Relaxed structures from a DFT study of CH3CH2CH3 adsorbed on N-terminated ε-TaN(10-11)

They can include metastable forms and reference structures, such as a clean host or a free molecule. Learned potentials proposed many of the starting structures, and made any amorphous part.

A slab (C3H8N48Ta48), relaxed in rev-vdW-DF2 with the first 56 atoms held:
107
Lattice="10.7408 0 0 0 10.4199 0 0 0 27.5" pbc="T T F"
N 3.712 1.023 6
N 9.083 3.628 6
N 3.712 6.233 6
N 9.083 8.838 6
Ta 5.541 0 6.553
Ta 0.17 2.605 6.553
Ta 5.541 5.21 6.553
Ta 0.17 7.815 6.553
Ta 2.224 0 6.961
N 7.594 0.559 6.961
Ta 7.594 2.605 6.961
N 2.224 3.164 6.961
Ta 2.224 5.21 6.961
N 7.594 5.769 6.961
Ta 7.594 7.815 6.961
N 2.224 8.374 6.961
Ta 9.648 0 7.369
Ta 4.277 2.605 7.369
Ta 9.648 5.21 7.369
Ta 4.277 7.815 7.369
N 0.735 1.023 7.922
N 6.106 3.628 7.922
N 0.735 6.233 7.922
N 6.106 8.838 7.922
N 5.292 1.023 8.447
N 10.662 3.628 8.447
N 5.292 6.233 8.447
N 10.662 8.838 8.447
Ta 7.12 0 9
Ta 1.75 2.605 9
Ta 7.12 5.21 9
Ta 1.75 7.815 9
Ta 3.803 0 9.408
N 9.174 0.559 9.408
Ta 9.174 2.605 9.408
N 3.803 3.164 9.408
Ta 3.803 5.21 9.408
N 9.174 5.769 9.408
Ta 9.174 7.815 9.408
N 3.803 8.374 9.408
Ta 0.486 0 9.816
Ta 5.857 2.605 9.816
Ta 0.486 5.21 9.816
Ta 5.857 7.815 9.816
N 2.315 1.023 10.369
N 7.685 3.628 10.369
N 2.315 6.233 10.369
N 7.685 8.838 10.369
N 6.872 1.023 10.894
N 1.501 3.628 10.894
N 6.872 6.233 10.894
N 1.501 8.838 10.894
Ta 8.7 0 11.447
Ta 3.33 2.605 11.447
Ta 8.7 5.21 11.447
Ta 3.33 7.815 11.447
Ta 0.018 2.592 11.849
N 0.013 0.553 11.858
N 5.382 3.157 11.856
Ta 5.388 5.197 11.85
N 0.009 5.76 11.855
Ta 0.02 7.8 11.852
N 5.377 8.367 11.857
Ta 5.387 10.407 11.851
Ta 2.073 0 12.272
Ta 7.438 2.604 12.265
Ta 2.065 5.205 12.265
Ta 7.434 7.811 12.267
N 3.906 1.025 12.797
N 9.274 3.627 12.794
N 3.902 6.231 12.795
N 9.274 8.836 12.795
N 8.414 1.001 13.334
N 3.041 3.606 13.334
N 8.41 6.21 13.338
N 3.042 8.818 13.354
Ta 10.351 0.026 13.931
Ta 4.985 2.621 13.931
Ta 10.346 5.231 13.933
Ta 4.976 7.837 13.934
N 1.623 0.603 14.308
Ta 1.49 2.611 14.266
N 7.006 3.2 14.318
Ta 6.86 5.209 14.27
N 1.632 5.791 14.322
Ta 1.487 7.8 14.258
N 7.003 8.402 14.324
Ta 6.866 10.412 14.261
Ta 3.719 0.033 14.639
Ta 9.102 2.636 14.595
Ta 3.729 5.239 14.594
Ta 9.102 7.845 14.593
N 5.397 0.988 15.143
N 0 3.59 15.16
N 5.37 6.195 15.16
N 0.006 8.795 15.152
H 3.36 9.51 16.583
H 3.191 0.951 16.691
H 1.01 10.208 17.107
C 3.179 10.407 17.261
H 5.291 0.17 17.763
C 1.795 10.235 17.874
C 4.327 0.011 18.264
H 1.744 9.297 18.447
H 1.584 0.647 18.564
H 4.37 9.482 18.82
H 4.176 0.824 18.99

A slab (C3H8N48Ta48), relaxed in rev-vdW-DF2 with the first 56 atoms held:
107
Lattice="10.7408 0 0 0 10.4199 0 0 0 27.5" pbc="T T F"
N 3.712 1.023 6
N 9.083 3.628 6
N 3.712 6.233 6
N 9.083 8.838 6
Ta 5.541 0 6.553
Ta 0.17 2.605 6.553
Ta 5.541 5.21 6.553
Ta 0.17 7.815 6.553
Ta 2.224 0 6.961
N 7.594 0.559 6.961
Ta 7.594 2.605 6.961
N 2.224 3.164 6.961
Ta 2.224 5.21 6.961
N 7.594 5.769 6.961
Ta 7.594 7.815 6.961
N 2.224 8.374 6.961
Ta 9.648 0 7.369
Ta 4.277 2.605 7.369
Ta 9.648 5.21 7.369
Ta 4.277 7.815 7.369
N 0.735 1.023 7.922
N 6.106 3.628 7.922
N 0.735 6.233 7.922
N 6.106 8.838 7.922
N 5.292 1.023 8.447
N 10.662 3.628 8.447
N 5.292 6.233 8.447
N 10.662 8.838 8.447
Ta 7.12 0 9
Ta 1.75 2.605 9
Ta 7.12 5.21 9
Ta 1.75 7.815 9
Ta 3.803 0 9.408
N 9.174 0.559 9.408
Ta 9.174 2.605 9.408
N 3.803 3.164 9.408
Ta 3.803 5.21 9.408
N 9.174 5.769 9.408
Ta 9.174 7.815 9.408
N 3.803 8.374 9.408
Ta 0.486 0 9.816
Ta 5.857 2.605 9.816
Ta 0.486 5.21 9.816
Ta 5.857 7.815 9.816
N 2.315 1.023 10.369
N 7.685 3.628 10.369
N 2.315 6.233 10.369
N 7.685 8.838 10.369
N 6.872 1.023 10.894
N 1.501 3.628 10.894
N 6.872 6.233 10.894
N 1.501 8.838 10.894
Ta 8.7 0 11.447
Ta 3.33 2.605 11.447
Ta 8.7 5.21 11.447
Ta 3.33 7.815 11.447
Ta 0.018 7.801 11.849
N 0.009 0.55 11.855
Ta 0.02 2.59 11.852
N 5.377 3.157 11.857
Ta 5.387 5.197 11.852
N 0.013 5.762 11.858
N 5.382 8.367 11.856
Ta 5.389 10.406 11.85
Ta 7.434 2.601 12.267
Ta 2.073 5.21 12.272
Ta 7.438 7.814 12.265
Ta 2.066 10.415 12.265
N 3.902 1.021 12.795
N 9.274 3.626 12.795
N 3.906 6.235 12.797
N 9.274 8.837 12.794
N 8.411 1 13.338
N 8.414 6.211 13.334
N 3.041 8.816 13.334
N 3.042 3.607 13.354
Ta 10.347 0.021 13.933
Ta 4.976 2.627 13.934
Ta 10.351 5.235 13.931
Ta 4.985 7.831 13.93
Ta 6.86 -0.001 14.27
N 1.632 0.581 14.322
Ta 1.487 2.59 14.257
N 7.003 3.192 14.324
Ta 6.867 5.202 14.26
N 1.624 5.812 14.31
Ta 1.49 7.819 14.266
N 7.006 8.411 14.317
Ta 3.729 0.029 14.594
Ta 9.102 2.634 14.593
Ta 3.721 5.243 14.639
Ta 9.102 7.846 14.595
N 5.399 6.199 15.142
N 5.37 0.984 15.16
N 0.006 3.586 15.152
N 0 8.8 15.159
H 3.473 4.304 16.598
H 3.151 6.147 16.688
H 1.073 4.816 17.135
C 3.222 5.191 17.267
H 5.312 5.558 17.755
C 1.861 4.911 17.894
C 4.368 5.323 18.263
H 1.892 3.975 18.473
H 1.59 5.726 18.582
H 4.495 4.387 18.828
H 4.151 6.127 18.982

A slab (C3H8N48Ta48), relaxed in rev-vdW-DF2 with the first 56 atoms held:
107
Lattice="10.7408 0 0 0 10.4199 0 0 0 27.5" pbc="T T F"
N 3.712 1.023 6
N 9.083 3.628 6
N 3.712 6.233 6
N 9.083 8.838 6
Ta 5.541 0 6.553
Ta 0.17 2.605 6.553
Ta 5.541 5.21 6.553
Ta 0.17 7.815 6.553
Ta 2.224 0 6.961
N 7.594 0.559 6.961
Ta 7.594 2.605 6.961
N 2.224 3.164 6.961
Ta 2.224 5.21 6.961
N 7.594 5.769 6.961
Ta 7.594 7.815 6.961
N 2.224 8.374 6.961
Ta 9.648 0 7.369
Ta 4.277 2.605 7.369
Ta 9.648 5.21 7.369
Ta 4.277 7.815 7.369
N 0.735 1.023 7.922
N 6.106 3.628 7.922
N 0.735 6.233 7.922
N 6.106 8.838 7.922
N 5.292 1.023 8.447
N 10.662 3.628 8.447
N 5.292 6.233 8.447
N 10.662 8.838 8.447
Ta 7.12 0 9
Ta 1.75 2.605 9
Ta 7.12 5.21 9
Ta 1.75 7.815 9
Ta 3.803 0 9.408
N 9.174 0.559 9.408
Ta 9.174 2.605 9.408
N 3.803 3.164 9.408
Ta 3.803 5.21 9.408
N 9.174 5.769 9.408
Ta 9.174 7.815 9.408
N 3.803 8.374 9.408
Ta 0.486 0 9.816
Ta 5.857 2.605 9.816
Ta 0.486 5.21 9.816
Ta 5.857 7.815 9.816
N 2.315 1.023 10.369
N 7.685 3.628 10.369
N 2.315 6.233 10.369
N 7.685 8.838 10.369
N 6.872 1.023 10.894
N 1.501 3.628 10.894
N 6.872 6.233 10.894
N 1.501 8.838 10.894
Ta 8.7 0 11.447
Ta 3.33 2.605 11.447
Ta 8.7 5.21 11.447
Ta 3.33 7.815 11.447
Ta 5.388 10.406 11.849
N 0.011 0.552 11.856
Ta 0.018 2.592 11.85
N 5.379 3.155 11.855
Ta 5.39 5.195 11.852
N 0.006 5.762 11.857
Ta 0.016 7.802 11.852
N 5.384 8.367 11.858
Ta 7.436 2.6 12.265
Ta 2.064 5.206 12.267
Ta 7.443 7.815 12.272
Ta 2.068 10.419 12.265
N 3.904 1.022 12.794
N 9.273 3.626 12.795
N 3.903 6.231 12.795
N 9.276 8.84 12.797
N 8.412 1.001 13.334
N 3.04 3.605 13.338
N 3.044 8.816 13.334
N 8.413 6.212 13.354
Ta 10.355 0.017 13.93
Ta 4.976 2.626 13.933
Ta 10.346 5.232 13.934
Ta 4.98 7.84 13.931
Ta 6.86 0.005 14.266
N 1.636 0.596 14.317
Ta 1.49 2.604 14.27
N 7.003 3.186 14.322
Ta 6.857 5.195 14.257
N 1.633 5.797 14.324
Ta 1.496 7.807 14.261
N 6.994 8.417 14.31
Ta 3.732 0.031 14.595
Ta 9.1 2.634 14.594
Ta 3.732 5.239 14.593
Ta 9.091 7.848 14.639
N 0.028 8.803 15.143
N 5.37 0.985 15.159
N -0.001 3.589 15.16
N 5.376 6.191 15.152
H 8.811 6.904 16.59
H 8.532 8.753 16.692
H 6.423 7.469 17.128
C 8.58 7.793 17.265
H 10.679 8.103 17.756
C 7.213 7.54 17.888
C 9.729 7.888 18.262
H 7.221 6.599 18.46
H 6.96 8.356 18.582
H 9.831 6.946 18.821
H 9.532 8.693 18.986

A slab (C3H8N48Ta48), relaxed in rev-vdW-DF2 with the first 56 atoms held:
107
Lattice="10.7408 0 0 0 10.4199 0 0 0 27.5" pbc="T T F"
N 3.712 1.023 6
N 9.083 3.628 6
N 3.712 6.233 6
N 9.083 8.838 6
Ta 5.541 0 6.553
Ta 0.17 2.605 6.553
Ta 5.541 5.21 6.553
Ta 0.17 7.815 6.553
Ta 2.224 0 6.961
N 7.594 0.559 6.961
Ta 7.594 2.605 6.961
N 2.224 3.164 6.961
Ta 2.224 5.21 6.961
N 7.594 5.769 6.961
Ta 7.594 7.815 6.961
N 2.224 8.374 6.961
Ta 9.648 0 7.369
Ta 4.277 2.605 7.369
Ta 9.648 5.21 7.369
Ta 4.277 7.815 7.369
N 0.735 1.023 7.922
N 6.106 3.628 7.922
N 0.735 6.233 7.922
N 6.106 8.838 7.922
N 5.292 1.023 8.447
N 10.662 3.628 8.447
N 5.292 6.233 8.447
N 10.662 8.838 8.447
Ta 7.12 0 9
Ta 1.75 2.605 9
Ta 7.12 5.21 9
Ta 1.75 7.815 9
Ta 3.803 0 9.408
N 9.174 0.559 9.408
Ta 9.174 2.605 9.408
N 3.803 3.164 9.408
Ta 3.803 5.21 9.408
N 9.174 5.769 9.408
Ta 9.174 7.815 9.408
N 3.803 8.374 9.408
Ta 0.486 0 9.816
Ta 5.857 2.605 9.816
Ta 0.486 5.21 9.816
Ta 5.857 7.815 9.816
N 2.315 1.023 10.369
N 7.685 3.628 10.369
N 2.315 6.233 10.369
N 7.685 8.838 10.369
N 6.872 1.023 10.894
N 1.501 3.628 10.894
N 6.872 6.233 10.894
N 1.501 8.838 10.894
Ta 8.7 0 11.447
Ta 3.33 2.605 11.447
Ta 8.7 5.21 11.447
Ta 3.33 7.815 11.447
Ta 0.018 2.592 11.849
N 0.013 0.553 11.858
N 5.382 3.157 11.856
Ta 5.389 5.197 11.85
N 0.009 5.76 11.855
Ta 0.02 7.8 11.852
N 5.377 8.367 11.857
Ta 5.387 10.407 11.851
Ta 2.073 0 12.272
Ta 7.438 2.604 12.265
Ta 2.066 5.205 12.265
Ta 7.434 7.811 12.267
N 3.906 1.025 12.797
N 9.274 3.627 12.794
N 3.902 6.231 12.795
N 9.274 8.836 12.795
N 8.414 1 13.334
N 3.041 3.606 13.334
N 8.411 6.21 13.338
N 3.042 8.818 13.353
Ta 10.351 0.026 13.931
Ta 4.985 2.621 13.931
Ta 10.346 5.231 13.933
Ta 4.976 7.837 13.934
N 1.623 0.604 14.308
Ta 1.49 2.611 14.266
N 7.006 3.2 14.318
Ta 6.86 5.209 14.27
N 1.632 5.79 14.322
Ta 1.487 7.8 14.258
N 7.003 8.402 14.324
Ta 6.866 10.412 14.261
Ta 3.719 0.033 14.638
Ta 9.102 2.636 14.595
Ta 3.729 5.239 14.594
Ta 9.102 7.845 14.593
N 5.397 0.988 15.143
N -0.001 3.59 15.16
N 5.37 6.194 15.16
N 0.007 8.796 15.152
H 3.326 9.506 16.573
H 3.21 0.951 16.694
H 0.995 10.264 17.097
C 3.169 10.403 17.256
H 5.285 0.095 17.764
C 1.779 10.268 17.866
C 4.315 10.385 18.262
H 1.7 9.33 18.437
H 1.59 0.684 18.557
H 4.326 9.433 18.813
H 4.189 0.78 18.991

A slab (C3H8N48Ta48), relaxed in rev-vdW-DF2 with the first 56 atoms held:
107
Lattice="10.7408 0 0 0 10.4199 0 0 0 27.5" pbc="T T F"
N 3.712 1.023 6
N 9.083 3.628 6
N 3.712 6.233 6
N 9.083 8.838 6
Ta 5.541 0 6.553
Ta 0.17 2.605 6.553
Ta 5.541 5.21 6.553
Ta 0.17 7.815 6.553
Ta 2.224 0 6.961
N 7.594 0.559 6.961
Ta 7.594 2.605 6.961
N 2.224 3.164 6.961
Ta 2.224 5.21 6.961
N 7.594 5.769 6.961
Ta 7.594 7.815 6.961
N 2.224 8.374 6.961
Ta 9.648 0 7.369
Ta 4.277 2.605 7.369
Ta 9.648 5.21 7.369
Ta 4.277 7.815 7.369
N 0.735 1.023 7.922
N 6.106 3.628 7.922
N 0.735 6.233 7.922
N 6.106 8.838 7.922
N 5.292 1.023 8.447
N 10.662 3.628 8.447
N 5.292 6.233 8.447
N 10.662 8.838 8.447
Ta 7.12 0 9
Ta 1.75 2.605 9
Ta 7.12 5.21 9
Ta 1.75 7.815 9
Ta 3.803 0 9.408
N 9.174 0.559 9.408
Ta 9.174 2.605 9.408
N 3.803 3.164 9.408
Ta 3.803 5.21 9.408
N 9.174 5.769 9.408
Ta 9.174 7.815 9.408
N 3.803 8.374 9.408
Ta 0.486 0 9.816
Ta 5.857 2.605 9.816
Ta 0.486 5.21 9.816
Ta 5.857 7.815 9.816
N 2.315 1.023 10.369
N 7.685 3.628 10.369
N 2.315 6.233 10.369
N 7.685 8.838 10.369
N 6.872 1.023 10.894
N 1.501 3.628 10.894
N 6.872 6.233 10.894
N 1.501 8.838 10.894
Ta 8.7 0 11.447
Ta 3.33 2.605 11.447
Ta 8.7 5.21 11.447
Ta 3.33 7.815 11.447
Ta 0.018 2.592 11.849
N 0.013 0.552 11.858
N 5.382 3.157 11.856
Ta 5.389 5.197 11.85
N 0.009 5.76 11.855
Ta 0.02 7.8 11.852
N 5.377 8.367 11.857
Ta 5.387 10.407 11.852
Ta 2.073 0 12.272
Ta 7.438 2.604 12.265
Ta 2.066 5.206 12.265
Ta 7.434 7.811 12.267
N 3.906 1.025 12.797
N 9.274 3.627 12.794
N 3.902 6.231 12.795
N 9.274 8.836 12.795
N 8.414 1.001 13.334
N 3.041 3.606 13.334
N 8.411 6.21 13.338
N 3.042 8.818 13.354
Ta 10.351 0.025 13.931
Ta 4.985 2.622 13.93
Ta 10.347 5.231 13.933
Ta 4.976 7.837 13.934
N 1.623 0.602 14.309
Ta 1.49 2.61 14.266
N 7.006 3.201 14.317
Ta 6.86 5.209 14.27
N 1.632 5.791 14.322
Ta 1.487 7.8 14.258
N 7.003 8.402 14.324
Ta 6.867 10.413 14.261
Ta 3.72 0.034 14.639
Ta 9.102 2.636 14.595
Ta 3.729 5.239 14.594
Ta 9.102 7.845 14.593
N 5.398 0.989 15.143
N 0 3.59 15.159
N 5.37 6.194 15.16
N 0.006 8.796 15.152
H 3.454 9.532 16.61
H 3.148 0.958 16.671
H 1.055 10.071 17.123
C 3.207 0.01 17.265
H 5.297 0.366 17.761
C 1.839 10.173 17.886
C 4.347 0.148 18.267
H 1.858 9.248 18.483
H 1.57 0.584 18.556
H 4.46 9.642 18.85
H 4.132 0.968 18.969
